Relaxed structures from a DFT study of a single Rh adatom on Rh(111) with a quarter monolayer of I

They can include metastable forms and reference structures, such as a clean host or a free molecule. Learned potentials proposed many of the starting structures, and made any amorphous part.

A clean slab (I4Rh64, net moment 4.3 μB), relaxed in r2SCAN+rVV10 with the first 32 atoms held:
68
Lattice="10.7147 0 0 5.3573 9.2792 0 0 0 24" pbc="T T F"
Rh 1.339 0.773 2
Rh 4.018 0.773 2
Rh 6.696 0.773 2
Rh 9.375 0.773 2
Rh 2.678 3.093 2
Rh 5.357 3.093 2
Rh 8.036 3.093 2
Rh 10.714 3.093 2
Rh 4.018 5.413 2
Rh 6.696 5.413 2
Rh 9.375 5.413 2
Rh 12.054 5.413 2
Rh 5.357 7.733 2
Rh 8.036 7.733 2
Rh 10.714 7.733 2
Rh 13.393 7.733 2
Rh 2.678 1.547 4.187
Rh 5.357 1.547 4.187
Rh 8.036 1.547 4.187
Rh 10.714 1.547 4.187
Rh 4.018 3.866 4.187
Rh 6.696 3.866 4.187
Rh 9.375 3.866 4.187
Rh 12.054 3.866 4.187
Rh 5.357 6.186 4.187
Rh 8.036 6.186 4.187
Rh 10.714 6.186 4.187
Rh 13.393 6.186 4.187
Rh 6.696 8.506 4.187
Rh 9.375 8.506 4.187
Rh 12.054 8.506 4.187
Rh 14.732 8.506 4.187
Rh 4.019 2.321 6.336
Rh 6.695 2.321 6.336
Rh 9.377 2.321 6.336
Rh 12.052 2.321 6.336
Rh 5.357 4.638 6.336
Rh 10.714 4.638 6.336
Rh 6.698 6.961 6.336
Rh 9.373 6.961 6.336
Rh 12.056 6.961 6.336
Rh 14.73 6.961 6.336
Rh 8.036 9.277 6.336
Rh 13.393 9.277 6.336
Rh 0 0 6.389
Rh 5.357 0 6.389
Rh 2.678 4.64 6.389
Rh 8.036 4.64 6.389
Rh 1.314 0.759 8.521
Rh 4.042 0.759 8.521
Rh 6.672 0.759 8.521
Rh 9.4 0.759 8.521
Rh 2.678 3.122 8.521
Rh 5.357 3.093 8.488
Rh 8.036 3.122 8.521
Rh 10.714 3.093 8.488
Rh 3.993 5.399 8.521
Rh 6.721 5.399 8.521
Rh 9.35 5.399 8.521
Rh 12.078 5.399 8.521
Rh 8.036 7.733 8.488
Rh 13.393 7.733 8.488
Rh 5.357 7.761 8.521
Rh 10.714 7.761 8.521
I 2.678 1.547 10.685
I 8.036 1.547 10.685
I 5.357 6.186 10.685
I 10.714 6.186 10.685

A clean slab (I4Rh64), relaxed in PBEsol with the first 32 atoms held:
68
Lattice="10.692 0 0 5.346 9.2596 0 0 0 23.9494" pbc="T T F"
Rh 1.336 0.772 1.996
Rh 4.009 0.772 1.996
Rh 6.682 0.772 1.996
Rh 9.355 0.772 1.996
Rh 2.673 3.087 1.996
Rh 5.346 3.087 1.996
Rh 8.019 3.087 1.996
Rh 10.692 3.087 1.996
Rh 4.009 5.402 1.996
Rh 6.682 5.402 1.996
Rh 9.355 5.402 1.996
Rh 12.028 5.402 1.996
Rh 5.346 7.716 1.996
Rh 8.019 7.716 1.996
Rh 10.692 7.716 1.996
Rh 13.365 7.716 1.996
Rh 2.673 1.543 4.178
Rh 5.346 1.543 4.178
Rh 8.019 1.543 4.178
Rh 10.692 1.543 4.178
Rh 4.009 3.858 4.178
Rh 6.682 3.858 4.178
Rh 9.355 3.858 4.178
Rh 12.028 3.858 4.178
Rh 5.346 6.173 4.178
Rh 8.019 6.173 4.178
Rh 10.692 6.173 4.178
Rh 13.365 6.173 4.178
Rh 6.682 8.488 4.178
Rh 9.355 8.488 4.178
Rh 12.028 8.488 4.178
Rh 14.701 8.488 4.178
Rh 4.01 2.316 6.323
Rh 6.681 2.316 6.323
Rh 9.356 2.316 6.323
Rh 12.027 2.316 6.323
Rh 5.346 4.629 6.323
Rh 10.692 4.629 6.323
Rh 6.683 6.945 6.323
Rh 9.354 6.945 6.323
Rh 12.029 6.945 6.323
Rh 14.7 6.945 6.323
Rh 8.019 9.258 6.323
Rh 13.365 9.258 6.323
Rh 0 0 6.359
Rh 5.346 0 6.359
Rh 2.673 4.63 6.359
Rh 8.019 4.63 6.359
Rh 1.309 0.756 8.497
Rh 4.036 0.756 8.497
Rh 6.655 0.756 8.497
Rh 9.382 0.756 8.497
Rh 2.673 3.118 8.497
Rh 5.346 3.087 8.469
Rh 8.019 3.118 8.497
Rh 10.692 3.087 8.469
Rh 3.982 5.386 8.497
Rh 6.709 5.386 8.497
Rh 9.328 5.386 8.497
Rh 12.055 5.386 8.497
Rh 5.346 7.747 8.497
Rh 8.019 7.716 8.469
Rh 10.692 7.747 8.497
Rh 13.365 7.716 8.469
I 2.673 1.543 10.614
I 8.019 1.543 10.614
I 5.346 6.173 10.614
I 10.692 6.173 10.614

A clean slab (I4Rh64), relaxed in RPBE with the first 32 atoms held:
68
Lattice="10.9002 0 0 5.4501 9.4399 0 0 0 24.4157" pbc="T T F"
Rh 1.362 0.787 2.035
Rh 4.087 0.787 2.035
Rh 6.812 0.787 2.035
Rh 9.537 0.787 2.035
Rh 2.725 3.147 2.035
Rh 5.45 3.147 2.035
Rh 8.175 3.147 2.035
Rh 10.9 3.147 2.035
Rh 4.087 5.507 2.035
Rh 6.812 5.507 2.035
Rh 9.537 5.507 2.035
Rh 12.263 5.507 2.035
Rh 5.45 7.867 2.035
Rh 8.175 7.867 2.035
Rh 10.9 7.867 2.035
Rh 13.625 7.867 2.035
Rh 2.725 1.573 4.26
Rh 5.45 1.573 4.26
Rh 8.175 1.573 4.26
Rh 10.9 1.573 4.26
Rh 4.087 3.934 4.26
Rh 6.812 3.934 4.26
Rh 9.537 3.934 4.26
Rh 12.262 3.934 4.26
Rh 5.45 6.293 4.26
Rh 8.175 6.293 4.26
Rh 10.9 6.293 4.26
Rh 13.625 6.293 4.26
Rh 6.812 8.653 4.26
Rh 9.537 8.653 4.26
Rh 12.262 8.653 4.26
Rh 14.988 8.653 4.26
Rh 2.725 -0.001 6.439
Rh 8.175 -0.001 6.439
Rh 4.088 2.361 6.439
Rh 6.812 2.361 6.439
Rh 9.538 2.361 6.439
Rh 12.262 2.361 6.439
Rh 5.45 4.719 6.439
Rh 10.9 4.719 6.439
Rh 6.813 7.08 6.439
Rh 9.537 7.08 6.439
Rh 12.263 7.08 6.439
Rh 14.987 7.08 6.439
Rh 0 0 6.489
Rh 5.45 0 6.489
Rh 2.725 4.72 6.489
Rh 8.175 4.72 6.489
Rh 5.45 3.147 8.616
Rh 10.9 3.147 8.616
Rh 8.175 7.867 8.616
Rh 13.625 7.867 8.616
Rh 1.337 0.772 8.66
Rh 4.112 0.772 8.66
Rh 6.787 0.772 8.66
Rh 9.563 0.772 8.66
Rh 2.725 3.176 8.66
Rh 8.175 3.176 8.66
Rh 4.062 5.492 8.66
Rh 6.838 5.492 8.66
Rh 9.512 5.492 8.66
Rh 12.288 5.492 8.66
Rh 5.45 7.896 8.66
Rh 10.9 7.896 8.66
I 2.725 1.573 10.855
I 8.175 1.573 10.855
I 5.45 6.293 10.855
I 10.9 6.293 10.855
